Relaxed surfaces of BaPdTeO6 (P312)

Miller indices refer to the conventional cell with roughly a = 5.2 Å, c = 5.8 Å. A slab's termination, or an adsorbate's site, needn't be the most stable one. Unless it was free, the lattice is the bulk crystal's, which may come from another functional.

A (0001) slab (6 Ba, 36 O, 6 Pd and 6 Te atoms), relaxed in r2SCAN+rVV10:
54
Lattice="5.2055 0 0 0 9.0161 0 0 0 33.2103" pbc="T T F"
Ba 0.018 0.034 8.316
O 2.024 0.048 9.661
O 4.178 1.673 9.728
O 1.629 2.756 9.685
O 4.519 4.53 9.718
O 1.601 6.206 9.658
O 4.28 7.316 9.697
Te 2.583 1.545 10.837
Pd 5.2 3.016 10.801
Te 0.026 5.967 10.754
Pd 2.613 7.499 10.787
O 3.255 0.067 11.883
O 0.979 1.631 11.893
O 3.522 2.829 11.91
O 0.674 4.53 11.889
O 3.648 6.195 11.881
O 0.953 7.284 11.865
Ba 2.612 4.554 13.706
Ba 5.197 8.969 13.701
O 1.954 0.042 15.503
O 4.217 1.66 15.505
O 1.686 2.808 15.507
O 4.552 4.546 15.519
O 1.567 6.184 15.517
O 4.242 7.291 15.514
Te 2.62 1.501 16.591
Pd 0.018 3.004 16.6
Te 5.188 6.009 16.62
Pd 2.585 7.512 16.61
O 3.256 0.038 17.692
O 1.036 1.676 17.694
O 3.566 2.783 17.696
O 0.649 4.55 17.707
O 3.591 6.168 17.706
O 0.916 7.316 17.703
Ba 5.196 0.045 19.505
Ba 2.611 4.461 19.509
O 1.928 0.022 21.321
O 4.16 1.687 21.329
O 1.65 2.776 21.345
O 4.553 4.575 21.328
O 1.624 6.139 21.317
O 4.286 7.337 21.301
Pd 5.195 2.991 22.423
Te 0.02 6.053 22.374
Pd 2.608 7.525 22.41
Te 2.577 1.459 22.456
O 3.289 0.022 23.492
O 3.528 2.808 23.513
O 0.579 4.557 23.549
O 3.63 6.181 23.483
O 0.974 7.264 23.525
O 1.002 1.698 23.552
Ba 2.585 4.542 24.894

A (2-1-12) slab (6 Ba, 36 O, 6 Pd and 6 Te atoms), relaxed in r2SCAN+rVV10:
54
Lattice="7.796 0 0 0 9.0161 0 0 0 27.919" pbc="T T F"
O 0.596 8.999 8.082
O 2.325 6.946 8.855
O 2.5 1.939 9.079
Ba 4.249 0.03 9.265
Te 0.66 7.558 9.329
Pd 0.694 1.504 9.424
O 6.538 7.386 9.432
O 6.404 1.616 9.699
O 6.032 4.438 9.769
O 0.579 6.096 10.592
O 0.977 8.976 10.597
O 0.559 2.967 10.742
Ba 2.755 4.441 10.681
Te 6.426 3.004 11.015
Pd 6.432 6.015 10.962
O 4.508 6.325 11.45
O 4.569 2.786 11.524
O 4.425 9.013 11.806
O 6.656 4.524 12.204
O 6.678 1.809 12.538
O 6.613 7.332 12.48
Te 4.747 7.517 12.988
Pd 4.765 1.506 13.053
Ba 0.72 0.022 13.232
O 2.866 7.387 13.419
O 2.837 1.635 13.585
O 2.574 4.434 13.661
O 4.909 6.143 14.334
O 5.173 8.942 14.258
O 4.881 2.879 14.5
Ba 7.027 4.53 14.687
Te 2.999 3.009 14.931
Pd 2.981 6.014 14.866
O 1.134 2.824 15.439
O 1.069 6.317 15.381
O 1.091 0.016 15.715
O 3.322 4.505 16.113
O 3.178 7.294 16.395
O 3.238 1.817 16.469
Te 1.321 7.513 16.905
Pd 1.315 1.507 16.957
O 7.187 7.475 17.177
Ba 4.992 8.949 17.238
O 7.168 1.588 17.327
O 6.77 4.468 17.322
O 1.343 6.124 18.22
O 1.715 8.946 18.15
O 1.209 2.878 18.487
Pd 7.053 6.012 18.495
Te 7.087 3.05 18.59
Ba 3.498 4.538 18.654
O 5.247 6.447 18.84
O 5.422 2.438 19.064
O 7.151 4.491 19.837

A (0001) slab (8 Ba, 48 O, 8 Pd and 8 Te atoms), relaxed in r2SCAN+rVV10 with the first 22 atoms held:
72
Lattice="5.2055 0 0 0 9.0161 0 0 0 39.0138" pbc="T T F"
Te 2.603 1.503 16.605
Pd 0 3.005 16.605
Te 0 6.011 16.605
Pd 2.603 7.513 16.605
O 3.254 0.042 17.699
O 1.012 1.669 17.699
O 3.542 2.798 17.699
O 0.652 4.55 17.699
O 3.614 6.177 17.699
O 0.94 7.306 17.699
Ba 0 0 19.507
Ba 2.603 4.508 19.507
O 1.951 0.042 21.314
O 4.194 1.669 21.314
O 1.663 2.798 21.314
O 4.554 4.55 21.314
O 1.591 6.177 21.314
O 4.266 7.306 21.314
Te 2.603 1.503 22.409
Pd 0 3.005 22.409
Te 0 6.011 22.409
Pd 2.603 7.513 22.409
Ba 0.017 0.032 8.316
O 2.024 0.048 9.66
O 4.179 1.675 9.723
O 1.631 2.758 9.682
O 4.519 4.531 9.718
O 1.599 6.206 9.66
O 4.278 7.315 9.697
Te 2.584 1.545 10.833
Pd 5.202 3.018 10.797
Te 0.024 5.968 10.756
Pd 2.611 7.499 10.787
O 3.256 0.068 11.881
O 0.982 1.634 11.89
O 3.525 2.828 11.907
O 0.674 4.529 11.888
O 3.644 6.195 11.882
O 0.95 7.288 11.866
Ba 2.613 4.54 13.702
Ba 5.198 8.986 13.701
O 1.951 0.041 15.51
O 4.198 1.663 15.514
O 1.666 2.802 15.512
O 4.554 4.55 15.512
O 1.587 6.183 15.508
O 4.262 7.301 15.51
O 3.254 0.042 23.502
O 1.016 1.675 23.506
O 3.546 2.793 23.504
O 0.652 4.549 23.504
O 3.61 6.171 23.5
O 0.936 7.31 23.502
Ba 5.195 0.032 25.312
Ba 2.61 4.478 25.313
O 1.929 0.021 27.125
O 4.164 1.687 27.132
O 1.653 2.78 27.148
O 4.552 4.576 27.133
O 1.621 6.142 27.124
O 4.283 7.336 27.107
Pd 5.197 2.991 28.226
Te 0.018 6.053 28.181
Pd 2.607 7.526 28.217
Te 2.578 1.46 28.258
O 3.289 0.023 29.296
O 3.531 2.806 29.317
O 3.629 6.183 29.291
O 0.972 7.266 29.332
O 1.004 1.698 29.354
O 0.579 4.556 29.354
Ba 2.585 4.54 30.698
